Relaxed structures: Au3Zr on amorphous ZrO2

The learned potential PET-MAD made the oxide and the electrode by melting and quenching. DFT then relaxed the atoms toward forces of 0.1 eV/Å.

A periodic stack of oxide and electrode (Au49O84Zr58), relaxed in r2SCAN:
191
Lattice="10.5 0 0 0 10.5 0 0 0 27.3026" pbc="T T T"
Zr 6.231 7.867 0.21
Zr 3.643 9.933 0.43
Zr 7.618 1.155 0.46
Zr 3.344 2.792 0.563
O 0.004 4.718 0.814
O 6.741 9.855 0.916
O 6.962 3.135 0.972
O 1.461 2.076 1.145
O 5.59 6.065 1.22
Zr 9.506 6.3 1.246
O 9.361 2.185 1.326
O 4.491 8.349 1.371
O 1.842 9.744 1.47
O 4.264 1.04 1.703
O 7.768 7.666 1.68
O 1.995 6.95 1.794
O 3.665 4.246 1.946
O 9.861 10.089 1.891
Zr 3.853 6.611 2.372
O 8.341 5.098 2.531
O 7.408 1.039 2.632
Zr 8.025 9.396 2.628
Zr 0.444 1.363 2.734
Zr 7.856 3.097 2.869
O 9.963 7.174 3.15
Zr 1.27 8.336 3.089
Zr 5.324 0.701 3.581
O 2.122 2.319 3.805
O 9.676 2.574 3.844
O 5.785 2.806 3.775
O 3.186 8.094 3.773
O 6.277 9.434 3.756
Zr 3.608 3.852 3.944
O 0.9 10.257 4.001
O 4.837 5.666 4.091
O 2.259 5.329 4.207
Zr 8.613 6.047 4.338
O 8.791 9.447 4.592
O 3.756 0.201 4.785
O 7.834 4.056 4.808
O 7.258 7.135 5.255
O 1.068 7.954 5.359
O 6.375 0.836 5.521
O 9.963 5.402 5.647
Zr 2.325 1.616 5.732
O 4.02 2.825 5.692
Zr 3.201 8.835 5.727
Zr 9.689 3.191 5.849
Zr 7.034 9.443 5.795
Zr 6.331 2.959 5.922
Zr 5.359 6.401 5.899
Zr 10.453 9.813 5.885
O 0.109 1.346 5.97
Zr 1.532 5.774 5.958
O 5.193 8.523 6.029
O 1.311 3.662 6.07
O 3.343 6.705 6.335
O 1.94 10.235 6.525
O 5.787 4.686 6.737
O 8.088 2.63 6.894
O 8.728 9.735 7.11
Au 1.375 3.142 8.291
Au 9.226 6.473 8.534
Au 3.128 9.309 8.653
Au 6.673 7.332 8.825
Au 5.734 9.896 8.826
Au 3.785 4.298 8.99
Au 7.3 1.758 9.071
Zr 8.533 9.496 9.103
Au 0.642 8.48 9.159
Au 1.305 5.799 9.331
Au 0.851 0.719 9.383
Au 3.693 1.424 9.563
Au 9.602 3.712 9.846
Zr 3.872 7.039 9.865
Au 5.945 5.191 10.352
Zr 1.866 3.367 10.932
Au 9.026 1.012 11.125
Zr 8.531 6.081 11.114
Zr 6.009 0.67 11.34
Au 4.581 3.115 11.606
Au 7.478 3.295 11.574
Au 3.796 9.295 11.563
Au 1.804 7.24 11.786
Au 6.043 7.567 11.833
Zr 0.736 9.838 11.872
Au 8.556 8.845 11.972
Au 2.811 1.111 12.575
Au 0.237 5.047 12.625
Au 0.352 2.244 13.004
Au 3.156 5.096 12.962
Zr 5.93 5.098 13.249
Au 5.991 9.578 13.722
Au 6.105 2.087 13.774
Au 8.7 0.708 14.02
Au 8.635 6.494 13.952
Zr 8.732 3.67 14.096
Au 0.308 8.345 14.148
Zr 3.241 8.284 14.132
Au 4.003 0.521 14.982
Zr 1.048 0.395 15.072
Zr 3.304 3.368 15.187
Au 1.72 5.995 15.176
Au 8.133 8.83 15.386
Au 4.501 6.117 15.549
Au 0.543 3.173 15.813
Au 5.888 3.718 15.998
Zr 6.65 0.874 16.234
Zr 7.216 6.237 16.372
Au 5.472 8.598 16.458
Au 8.469 3.655 16.83
Au 2.677 9.283 16.822
Au 9.399 1.006 16.866
Au 10.219 5.755 16.974
Au 10.428 8.856 17.053
Au 2.52 1.709 17.307
Au 2.345 4.413 17.704
Au 4.695 0.339 18.17
Zr 1.808 7.046 18.256
Au 8.536 7.312 18.529
Au 4.393 6.206 18.6
Au 7.923 9.951 18.626
Zr 4.723 3.223 18.686
Au 7.288 2.151 18.805
Au 6.947 4.996 19.079
Zr 5.661 8.455 19.427
O 1.565 6.58 20.235
O 4.617 3.097 20.69
O 4.004 8.834 20.72
O 1.159 3.216 20.789
O 9.175 5.863 20.925
Zr 0.404 5.057 21.188
O 6.677 8.321 21.176
O 10.121 10.379 21.186
O 8.28 1.694 21.28
Zr 7.874 10.056 21.434
Zr 3.196 7.097 21.499
O 5.892 0.607 21.579
Zr 10.271 1.895 21.632
Zr 6.494 2.81 21.746
O 2.794 1.382 21.971
Zr 7.78 6.703 22.04
Zr 3.118 3.411 22.119
O 4.261 5.604 22.188
Zr 4.098 10.413 22.158
O 9.009 8.36 22.26
O 9.738 3.674 22.512
O 7.02 4.705 22.517
O 1.633 7.848 22.634
O 1.773 5.063 22.665
Zr 0.218 9.333 22.819
O 4.901 3.249 23.279
O 4.176 8.509 23.323
O 10.314 1.017 23.477
O 7.494 10.074 23.547
O 6.365 7.205 23.566
O 7.383 2.242 23.692
O 2.065 9.982 23.731
O 8.784 6.089 23.911
O 2.367 2.977 24.039
O 4.689 0.512 24.067
Zr 5.374 5.572 24.064
Zr 8.577 3.993 24.198
Zr 5.938 9.081 24.506
O 3.397 6.129 24.721
Zr 2.549 8.055 24.674
Zr 1.71 4.902 24.845
O 9.937 9.204 24.759
Zr 8.727 0.643 24.858
Zr 2.216 1.12 24.854
Zr 5.581 2.22 24.972
O 0.916 6.85 25.049
O 6.678 4.233 25.112
O 10.337 4.317 25.268
Zr 9.201 7.33 25.445
O 7.441 8.365 25.781
O 6.706 0.848 25.895
O 8.8 2.503 25.888
O 5.618 6.367 26.012
O 0.677 1.098 26.083
O 4.818 9.009 26.185
O 2.156 9.277 26.283
O 3.541 1.178 26.408
O 2.071 3.739 26.541
O 4.87 3.409 26.568
O 8.982 0.018 26.779
O 8.211 5.949 26.901
Zr 0.04 3.06 27.059
Zr 6.384 4.801 27.153
O 10.137 7.854 27.276
Zr 0.322 9.761 27.26

A periodic stack of oxide and electrode (Au49O84Zr58), relaxed in r2SCAN:
191
Lattice="10.5 0 0 0 10.5 0 0 0 27.0854" pbc="T T T"
O 8.777 4.422 0.003
Zr 6.392 6.252 0.04
O 3.841 3.184 0.11
Zr 1.513 5.619 0.109
Zr 8.072 9.367 0.091
O 4.546 10.245 0.097
Zr 7.762 2.548 0.247
Zr 3.552 8.539 0.188
O 0.505 0.92 0.455
Zr 1.952 2.332 0.731
O 5.9 1.724 0.844
O 4.67 6.774 0.83
O 8.382 0.71 0.914
O 6.506 4.359 1.092
O 2.198 7.256 1.264
O 6.528 9.075 1.399
O 7.853 6.722 1.467
O 1.701 4.184 1.58
O 10.443 6.139 1.606
Zr 4.888 3.459 1.849
O 3.418 1.342 1.934
O 9.269 9.063 1.891
Zr 8.816 4.987 2.085
Zr 5.312 0.142 2.192
Zr 9.92 0.642 2.244
O 8.653 2.795 2.251
O 3.908 9.034 2.366
Zr 0.454 7.799 2.648
O 1.035 2.022 2.783
O 3.762 4.842 2.933
O 1.022 9.826 2.865
Zr 3.908 6.945 2.963
Zr 7.54 8.189 3.043
O 5.514 2.209 3.276
O 5.961 6.874 3.256
Zr 2.447 0.629 3.632
O 6.812 10.115 3.576
Zr 1.657 3.989 3.659
O 10.124 4.288 3.671
O 7.521 4.676 3.84
O 1.901 6.959 3.879
O 9.424 7.471 3.98
O 9.358 0.958 4.208
Zr 8.589 2.948 4.39
O 2.902 2.595 4.457
O 4.23 0.211 4.588
Zr 6.329 5.936 5.105
O 4.215 6.838 5.069
Zr 4.915 2.53 5.245
O 7.215 8.112 5.156
O 1.665 0.217 5.534
O 7.024 1.855 5.475
O 1.579 4.791 5.618
Zr 7.011 10.264 5.587
O 5.312 4.364 5.709
O 10.072 2.722 5.927
Zr 2.38 6.73 5.927
Zr 10.355 0.678 6.133
Zr 9.024 7.561 6.171
O 7.959 5.918 6.282
O 8.886 9.788 6.297
O 0.546 7.69 6.419
Zr 3.704 10.243 6.61
O 5.592 9.715 6.788
O 4.235 1.661 6.91
O 2.804 8.462 7.008
Zr 0.785 3.798 7.257
Au 3.262 3.038 8.451
Zr 1.266 8.242 8.471
Au 0.733 0.879 8.712
Au 2.344 5.659 8.677
Au 10.012 5.606 8.848
Au 9.125 2.674 8.984
Au 8.952 8.17 9.033
Au 7.345 4.732 9.355
Au 5.953 2.233 9.608
Au 3.117 -0.001 9.667
Au 5.869 9.885 9.742
Au 3.876 7.743 9.783
Au 6.492 7.171 10.04
Au 1.117 3.405 10.245
Zr 4.613 4.831 10.302
Au 8.287 0.599 10.694
Au 0.316 9.123 11.07
Au 3.579 2.323 11.225
Au 1.729 6.546 11.342
Zr 7.803 3.182 11.679
Au 9.954 4.948 11.752
Au 8.18 8.614 11.898
Au 0.888 1.175 12
Zr 2.912 9.031 12.123
Zr 5.74 0.804 12.246
Au 7.458 5.952 12.613
Au 4.206 6.226 12.705
Au 5.607 8.542 12.715
Zr 2.08 4.055 12.9
Au 5.371 3.803 13.026
Zr 10.259 7.29 13.177
Zr 8.918 0.355 13.418
Au 3.199 0.959 13.618
Au 9.973 2.933 13.654
Au 0.775 9.694 14.228
Au 7.242 2.367 14.474
Au 2.444 7.471 14.493
Au 6.148 10.219 14.904
Au 8.082 7.68 15.025
Zr 8.582 4.945 15.101
Au 0.724 5.282 15.111
Au 1.763 2.547 15.367
Au 3.408 4.907 15.45
Au 5.165 7.529 15.484
Zr 4.674 2.206 15.813
Au 6.019 4.755 15.782
Zr 3.4 9.738 15.822
Au 8.976 10.005 16.257
Au 9.414 2.327 16.42
Zr 0.188 7.843 16.515
Au 1.001 0.289 17.009
Au 6.909 1.075 17.229
Au 7.635 6.404 17.62
Au 9.959 4.815 17.716
Au 2.09 5.896 17.869
Au 1.587 3.112 18.082
Zr 7.34 3.639 18.071
Zr 4.894 6.561 18.144
Au 3.458 1.071 18.162
Au 4.466 3.785 18.24
Au 2.404 8.621 18.245
Au 5.155 9.347 18.201
Zr 7.827 8.976 18.723
Au 10.3 7.578 19.146
Zr 5.928 1.221 19.906
O 7.35 2.858 19.982
O 7.753 0.03 20.083
O 4.945 6.5 20.213
O 2.55 4.764 20.899
O 7.393 8.122 20.931
Zr 4.446 4.604 21.022
O 4.714 2.537 21.058
O 0.892 6.992 21.225
Zr 5.248 8.34 21.174
O 10.438 3.058 21.327
O 0.153 10.098 21.278
O 5.216 10.402 21.37
O 9.102 5.231 21.455
Zr 0.739 5.021 21.649
Zr 8.354 3.294 21.736
Zr 8.7 9.797 21.764
O 6.616 4.809 22.118
O 2.521 0.119 22.182
Zr 1.51 8.683 22.166
Zr 0.766 1.378 22.298
O 3.518 8.014 22.266
Zr 7.877 6.575 22.394
O 9.025 1.305 22.509
Zr 4.136 1.289 22.649
O 2.454 2.601 22.644
O 9.365 8.033 22.686
O 6.469 2.138 22.896
O 4.225 5.065 23.097
O 6.019 7.617 23.078
O 7.526 9.932 23.439
O 0.728 4.541 23.66
O 8.272 3.607 23.806
O 1.568 7.313 23.818
O 0.565 9.648 23.831
Zr 5.941 3.997 23.977
Zr 3.524 6.725 24.052
O 8.778 6.152 24.215
O 4.788 0.192 24.342
Zr 7.781 1.383 24.278
O 0.701 1.802 24.263
O 4.257 2.76 24.375
Zr 2.236 3.338 24.581
Zr 10.189 7.716 24.609
Zr 6.046 9.06 24.63
Zr 9.648 4.359 25.194
O 6.05 5.372 25.368
O 4.381 7.966 25.386
O 2.778 5.457 25.507
Zr 0.858 0.148 25.616
O 6.487 2.612 25.57
O 7.004 0.066 25.823
O 9.032 2.156 25.756
O 2.562 1.458 25.926
O 0.07 6.207 25.962
O 7.099 7.918 26.015
O 9.718 9.193 25.961
Zr 4.75 1.483 26.112
O 0.964 3.674 26.27
O 1.979 9.144 26.263

A periodic stack of oxide and electrode (Au49O84Zr58), relaxed in r2SCAN:
191
Lattice="10.5 0 0 0 10.5 0 0 0 26.7689" pbc="T T T"
O 4.448 2.359 0.091
Zr 3.876 7.222 0.225
Zr 8.769 8.967 0.334
O 2.456 0.329 0.354
Zr 6.771 5.521 0.372
O 4.875 9.063 0.488
Zr 9.748 4.023 0.6
O 8.409 2.264 0.74
O 1.056 2.667 0.768
O 7.277 7.731 1.122
O 2.143 8.027 1.09
O 10.419 10.413 1.091
Zr 6.379 2.104 1.152
O 0.642 5.212 1.234
O 5.01 6.156 1.505
O 9.883 7.807 1.515
O 3.065 4.053 1.738
O 7.784 10.206 1.744
O 6.168 3.984 1.752
O 8.287 5.25 1.921
O 5.194 0.781 2.078
Zr 1.831 9.795 2.065
Zr 5.963 9.3 2.265
Zr 9.302 1.159 2.471
Zr 1.181 6.666 2.457
O 9.82 3.169 2.703
Zr 1.515 3.095 2.88
Zr 8.392 7.163 2.891
O 3.731 9.578 3.111
O 1.013 1.002 3.16
O 7.383 1.999 3.202
Zr 4.122 4.995 3.179
O 3.215 6.877 3.257
Zr 7.568 4.051 3.493
O 6.393 7.78 3.514
O 3.425 2.543 3.71
O 1.718 4.907 3.744
O 10.178 6.485 3.718
O 1.179 8.666 3.67
Zr 4.314 0.889 4.23
O 5.713 4.271 4.269
O 8.713 8.525 4.346
O 6.243 10.259 4.317
O 9.299 0.739 4.454
O 7.876 5.836 4.591
Zr 3.124 8.251 4.797
O 1.095 2.807 5.184
O 2.722 0.026 5.278
Zr 0.754 0.785 5.313
O 3.671 5.129 5.257
Zr 7.468 1.281 5.354
O 8.072 3.35 5.425
Zr 10.284 7.598 5.432
Zr 6.814 8.453 5.437
O 5.458 1.96 5.677
Zr 1.674 4.77 5.838
O 1.797 7.068 5.781
O 4.853 8.213 5.757
O 10.262 5.583 6.176
Zr 4.935 3.949 6.287
O 0.068 9.48 6.377
Zr 8.263 5.146 6.455
O 7.433 10.089 6.598
O 8.481 7.624 6.741
O 6.3 5.205 6.927
O 2.961 3.906 7.26
Au 9.529 1.934 7.374
Zr 9.064 9.572 7.712
Au 1.396 1.314 8.64
Au 10.384 4.313 8.73
Au 7.688 3.502 8.79
Au 4.154 0.892 9.001
Au 2.452 9.185 9.146
Zr 2.597 3.814 9.257
Au 4.674 6.235 9.28
Au 9.689 7.037 9.275
Au 1.921 6.514 9.459
Au 5.489 8.939 9.492
Au 5.204 3.373 9.597
Au 6.91 0.932 9.788
Zr 9.52 1.852 10.18
Au 10.274 9.577 10.286
Au 7.169 6.916 10.405
Au 8.744 4.753 11.008
Zr 2.22 0.602 11.183
Zr 3.664 7.905 11.396
Zr 7.772 9.383 11.523
Au 0.972 3.18 11.65
Au 5.411 5.179 11.814
Zr 0.245 6.524 11.877
Au 4.96 0.123 12.093
Au 3.787 2.7 12.096
Au 2.699 5.338 12.26
Au 7.4 1.654 12.575
Au 10.111 0.689 12.744
Au 1.397 8.977 12.716
Au 5.697 8.122 13.182
Zr 7.642 5.893 13.268
Au 9.282 3.57 13.458
Au 9.324 8.119 13.611
Au 2.491 0.804 14.037
Au 5.695 3.606 14.092
Au 7.316 9.942 14.438
Au 1.652 6.809 14.48
Zr 4.451 6.11 14.623
Au 2.838 3.562 14.762
Au 5.098 1.084 14.977
Au 3.643 8.917 14.969
Au 0.313 1.89 15.296
Zr 7.95 1.918 15.434
Zr 0.187 4.647 15.614
Au 7.105 7.444 15.632
Au 7.637 4.66 15.82
Au 9.706 9.923 15.861
Au 9.956 7.164 16.246
Zr 4.633 3.223 16.948
Au 2.978 5.873 17.021
Au 1.602 8.761 17.168
Au 3.195 0.733 17.453
Au 1.856 3.288 17.534
Au 5.635 5.984 17.488
Au 5.856 0.506 17.597
Au 9.372 3.297 17.705
Zr 4.324 8.583 17.798
Zr 0.545 0.782 18.029
Zr 8.283 6.026 18.244
Au 8.427 0.628 18.382
Au 7.054 8.598 18.362
Au 6.652 2.971 18.704
Zr 0.879 6.279 18.688
Au 9.748 8.569 18.884
O 4.035 8.854 19.832
O 0.854 0.775 20.028
O 0.497 4.808 20.117
O 7.831 5.365 20.128
Zr 2.974 0.293 20.347
Zr 5.719 5.205 20.274
O 1.708 7.24 20.291
O 3.63 5.31 20.535
O 3.149 2.178 20.918
Zr 2.186 3.842 20.881
O 5.688 7.108 20.887
O 8.248 2.708 21.074
Zr 6.133 9.253 21.11
O 7.517 0.281 21.181
O 4.981 0.43 21.16
Zr 9.554 1.053 21.212
Zr 3.567 7.317 21.25
Zr 9.3 4.471 21.258
Zr 6.342 1.967 21.491
Zr 0.355 7.898 21.722
O 0.293 2.795 21.799
O 2.191 9.61 21.794
O 5.769 3.961 21.85
O 9.869 9.648 21.927
O 9.647 6.338 22.067
O 4.592 8.628 22.603
O 2.103 4.391 22.788
O 2.142 7.294 22.828
O 7.173 8.808 22.955
O 4.564 6.059 23.177
O 9.12 4.212 23.347
O 8.973 1.118 23.382
O 6.514 2.321 23.575
O 7.133 5.949 23.708
Zr 0.484 3.419 23.8
O 10.279 7.954 23.811
Zr 2.703 9.315 23.76
Zr 8.974 9.527 23.827
Zr 5.79 4.284 23.941
Zr 5.836 7.505 23.943
Zr 2.742 5.815 24.245
Zr 9.208 6.196 24.273
O 4.032 0.062 24.513
O 1.11 10.216 24.632
O 3.967 4.101 24.741
O 0.638 5.291 24.651
O 3.478 7.798 24.989
Zr 7.915 1.941 25.082
O 1.817 2.43 25.066
O 8.243 8.094 25.28
O 9.837 2.742 25.513
O 9.082 0.092 25.684
O 6.766 3.772 25.781
O 5.624 6.554 25.795
Zr 0.628 0.983 26.098
O 6.466 0.894 26.155
O 8.744 5.442 26.182
O 2.804 5.618 26.308
Zr 4.405 0.373 26.37
Zr 2.89 3.53 26.533
